Relaxed crystal structures

CsMgFeF6 (Imma), relaxed in r2SCAN+U:
{"group": "Imma", "cell": {"a": 7.264, "b": 7.383, "c": 10.355}, "sites": [["Cs", "4e", 0, 0.25, 0.6119], ["Mg", "4c", 0.25, 0.25, 0.25], ["Fe", "4a", 0, 0, 0], ["F", "4e", 0, 0.25, 0.3162], ["F", "4e", 0, 0.25, 0.9334], ["F", "16j", 0.1899, 0.0563, 0.1222]]}

CsFe2F6 (Imma), relaxed in r2SCAN+U:
{"group": "Imma", "cell": {"a": 7.525, "b": 7.304, "c": 10.537}, "sites": [["Cs", "4e", 0, 0.25, 0.6245], ["Fe", "4c", 0.25, 0.25, 0.25], ["Fe", "4a", 0, 0, 0], ["F", "4e", 0, 0.25, 0.3031], ["F", "4e", 0, 0.25, 0.9242], ["F", "16j", 0.2078, 0.0618, 0.1261]]}

FeF2 (C2/m), relaxed in r2SCAN+U:
{"group": "C2/m", "cell": {"a": 5.17, "b": 9.421, "c": 4.476, "beta": 90.21}, "sites": [["Fe", "2a", 0, 0, 0], ["Fe", "4h", 0, 0.3361, 0.5], ["F", "4i", 0.3213, 0, 0.7471], ["F", "8j", 0.175, 0.1663, 0.2582]]}

MgFe2F6 (C2/m), relaxed in r2SCAN+U:
{"group": "C2/m", "cell": {"a": 9.254, "b": 6.616, "c": 7.396, "beta": 110.3}, "sites": [["Fe", "2a", 0, 0, 0], ["Fe", "2c", 0, 0, 0.5], ["Fe", "4i", 0.3343, 0, 0.8323], ["Mg", "4i", 0.3359, 0, 0.3359], ["F", "4i", 0.098, 0, 0.801], ["F", "4i", 0.4324, 0, 0.1363], ["F", "4i", 0.7657, 0, 0.4708], ["F", "8j", 0.1771, 0.196, 0.1759], ["F", "4h", 0, 0.3073, 0.5]]}

CsFeF3 (P-1), relaxed in r2SCAN+U:
{"group": "P-1", "cell": {"a": 6.17, "b": 6.202, "c": 10.632, "alpha": 73.32, "beta": 74.1, "gamma": 60.55}, "sites": [["Cs", "2i", 0.1272, 0.1221, 0.6142], ["Cs", "2i", 0.2902, 0.2882, 0.1413], ["Fe", "1a", 0, 0, 0], ["Fe", "1h", 0.5, 0.5, 0.5], ["Fe", "2i", 0.4045, 0.401, 0.7811], ["F", "2i", 0.1659, 0.5877, 0.6443], ["F", "2i", 0.1922, 0.1949, 0.8878], ["F", "2i", 0.2004, 0.7059, 0.8839], ["F", "2i", 0.3043, 0.7911, 0.1203], ["F", "2i", 0.3978, 0.4004, 0.3713], ["F", "2i", 0.4036, 0.8416, 0.3638]]}

MgFe2F6 (P-1), relaxed in r2SCAN+U:
{"group": "P-1", "cell": {"a": 8.161, "b": 4.695, "c": 5.657, "alpha": 89.68, "beta": 76.11, "gamma": 89.77}, "sites": [["Fe", "1a", 0, 0, 0], ["Fe", "1g", 0, 0.5, 0.5], ["Fe", "2i", 0.3361, 0.4959, 0.7107], ["Mg", "2i", 0.3352, 0.001, 0.2057], ["F", "2i", 0.1196, 0.7816, 0.2468], ["F", "2i", 0.1057, 0.7146, 0.7539], ["F", "2i", 0.2306, 0.2219, 0.9727], ["F", "2i", 0.2259, 0.2595, 0.469], ["F", "2i", 0.451, 0.7785, 0.9043], ["F", "2i", 0.4336, 0.7362, 0.406]]}

Fe3F8 (C2/m), relaxed in r2SCAN+U:
{"group": "C2/m", "cell": {"a": 9.553, "b": 6.134, "c": 4.904, "beta": 87.71}, "sites": [["Fe", "2a", 0, 0, 0], ["Fe", "4f", 0.25, 0.25, 0.5], ["F", "4i", 0.1595, 0, 0.2994], ["F", "4i", 0.6551, 0, 0.3445], ["F", "8j", 0.1087, 0.2241, 0.7775]]}

MgFe2F7 (P1), relaxed in r2SCAN+U:
{"group": "P1", "cell": {"a": 9.11, "b": 4.759, "c": 5.568, "alpha": 89.55, "beta": 88.21, "gamma": 75.6}, "sites": [["Fe", "1a", 0.298, 0.851, 0.319], ["Fe", "1a", -0.004, 0.495, 0.5166], ["Fe", "1a", 0.3043, 0.3499, 0.8198], ["Fe", "1a", 0.6961, 0.6343, 0.2065], ["Mg", "1a", -0.0033, -0.0062, 0.012], ["Mg", "1a", 0.6982, 0.1363, 0.7087], ["F", "1a", 0.0695, 0.7901, 0.315], ["F", "1a", 0.9191, 0.196, 0.7091], ["F", "1a", 0.0877, 0.6272, 0.828], ["F", "1a", 0.911, 0.3617, 0.1973], ["F", "1a", 0.2013, 0.0867, 0.0045], ["F", "1a", 0.7927, 0.9006, 1.0057], ["F", "1a", 0.2156, 0.2122, 0.5263], ["F", "1a", 0.7811, 0.7863, 0.4986], ["F", "1a", 0.3543, 0.6418, 0.6314], ["F", "1a", 0.6494, 0.3547, 0.4157], ["F", "1a", 0.3451, 0.4995, 0.1148], ["F", "1a", 0.6526, 0.4752, 0.9189], ["F", "1a", 0.5105, 0.904, 0.2524], ["F", "1a", 0.4934, 0.088, 0.7668]]}

MgFe2F7 (P-1), relaxed in r2SCAN+U:
{"group": "P-1", "cell": {"a": 7.326, "b": 6.671, "c": 5.188, "alpha": 67.36, "beta": 89.75, "gamma": 87.79}, "sites": [["Fe", "1a", 0, 0, 0], ["Fe", "1d", 0.5, 0, 0], ["Fe", "2i", 0.0911, 0.5937, 0.6974], ["Mg", "2i", 0.4169, 0.4064, 0.2921], ["F", "2i", 0.2512, -0.0045, 0.8756], ["F", "2i", 0.0868, 0.8715, 0.3742], ["F", "2i", 0.9714, 0.7099, 0.9897], ["F", "2i", 0.8245, 0.5666, 0.5644], ["F", "2i", 0.6626, 0.4432, 0.1079], ["F", "2i", 0.4118, 0.1339, 0.2407], ["F", "2i", 0.5244, 0.296, 0.6831]]}

MgFe2F7 (P1), relaxed in r2SCAN+U:
{"group": "P1", "cell": {"a": 9.701, "b": 4.734, "c": 5.618, "alpha": 90.07, "beta": 110.17, "gamma": 76.6}, "sites": [["Fe", "1a", 0.297, 0.852, 0.462], ["Fe", "1a", -0.0156, 0.5, 0.4651], ["Fe", "1a", 0.2969, 0.3515, 0.9606], ["Fe", "1a", 0.6905, 0.6371, 0.6076], ["Mg", "1a", -0.0107, -0.0083, -0.0216], ["Mg", "1a", 0.6883, 0.1413, 0.1048], ["F", "1a", 0.0803, 0.7494, 0.3063], ["F", "1a", 0.8954, 0.2557, 0.1944], ["F", "1a", 0.0809, 0.6633, 0.8147], ["F", "1a", 0.8932, 0.3158, 0.7057], ["F", "1a", 0.1884, 0.1115, 0.092], ["F", "1a", 0.7946, 0.8535, 0.9022], ["F", "1a", 0.2022, 0.2046, 0.6196], ["F", "1a", 0.7858, 0.8382, 0.4068], ["F", "1a", 0.3485, 0.6369, 0.8016], ["F", "1a", 0.6362, 0.4369, 0.315], ["F", "1a", 0.3466, 0.5068, 0.2779], ["F", "1a", 0.6329, 0.4133, 0.8111], ["F", "1a", 0.5073, 0.9234, 0.521], ["F", "1a", 0.4832, 0.0811, 0.0138]]}

MgFe2F6 (Cmmm), relaxed in r2SCAN+U:
{"group": "Cmmm", "cell": {"a": 6.659, "b": 6.617, "c": 9.636}, "sites": [["Fe", "2a", 0, 0, 0], ["Fe", "2c", 0.5, 0, 0.5], ["Fe", "4l", 0, 0.5, 0.1709], ["Mg", "4k", 0, 0, 0.3369], ["F", "4g", 0.2993, 0, 0], ["F", "8o", 0.2943, 0, 0.3355], ["F", "8n", 0, 0.1958, 0.1764], ["F", "4j", 0, 0.1928, 0.5]]}

MgFe2F6 (Cmmm), relaxed in r2SCAN+U:
{"group": "Cmmm", "cell": {"a": 19.98, "b": 6.634, "c": 3.211}, "sites": [["Fe", "2a", 0, 0, 0], ["Fe", "2c", 0.5, 0, 0.5], ["Fe", "4h", 0.1688, 0, 0.5], ["Mg", "4g", 0.3341, 0, 0], ["F", "4g", 0.1009, 0, 0], ["F", "4g", 0.2361, 0, 0], ["F", "4g", 0.4313, 0, 0], ["F", "4j", 0, 0.2002, 0.5], ["F", "8q", 0.3329, 0.1928, 0.5]]}

MgFe2F6 (P1), relaxed in r2SCAN+U:
{"group": "P1", "cell": {"a": 8.088, "b": 4.693, "c": 5.67, "alpha": 90.11, "beta": 78.75, "gamma": 89.97}, "sites": [["Fe", "1a", 0.3352, 0.001, 0.2057], ["Fe", "1a", -0.0028, 0.5017, 0.5071], ["Fe", "1a", 0.339, 0.4972, 0.7123], ["Fe", "1a", 0.6674, 0.4984, 0.2883], ["Mg", "1a", -0.002, -0.0022, 0.0029], ["Mg", "1a", 0.6701, 0.999, 0.7928], ["F", "1a", 0.0971, 0.7851, 0.2499], ["F", "1a", 0.8906, 0.2116, 0.7584], ["F", "1a", 0.1081, 0.7241, 0.7581], ["F", "1a", 0.8952, 0.2762, 0.2483], ["F", "1a", 0.2168, 0.2143, 0.9751], ["F", "1a", 0.7816, 0.7866, 0.0263], ["F", "1a", 0.225, 0.2737, 0.4803], ["F", "1a", 0.7668, 0.7318, 0.5345], ["F", "1a", 0.458, 0.77, 0.892], ["F", "1a", 0.5615, 0.2333, 0.0831], ["F", "1a", 0.4426, 0.7321, 0.396], ["F", "1a", 0.5609, 0.254, 0.597]]}

Fe2F5 (C2/c), relaxed in r2SCAN+U:
{"group": "C2/c", "cell": {"a": 7.385, "b": 7.566, "c": 7.374, "beta": 119.88}, "sites": [["Fe", "4a", 0, 0, 0], ["Fe", "4b", 0, 0.5, 0], ["F", "4e", 0, 0.06, 0.25], ["F", "8f", 0.3034, 0.9775, 0.1555], ["F", "8f", 0.0207, 0.2494, 0.9625]]}
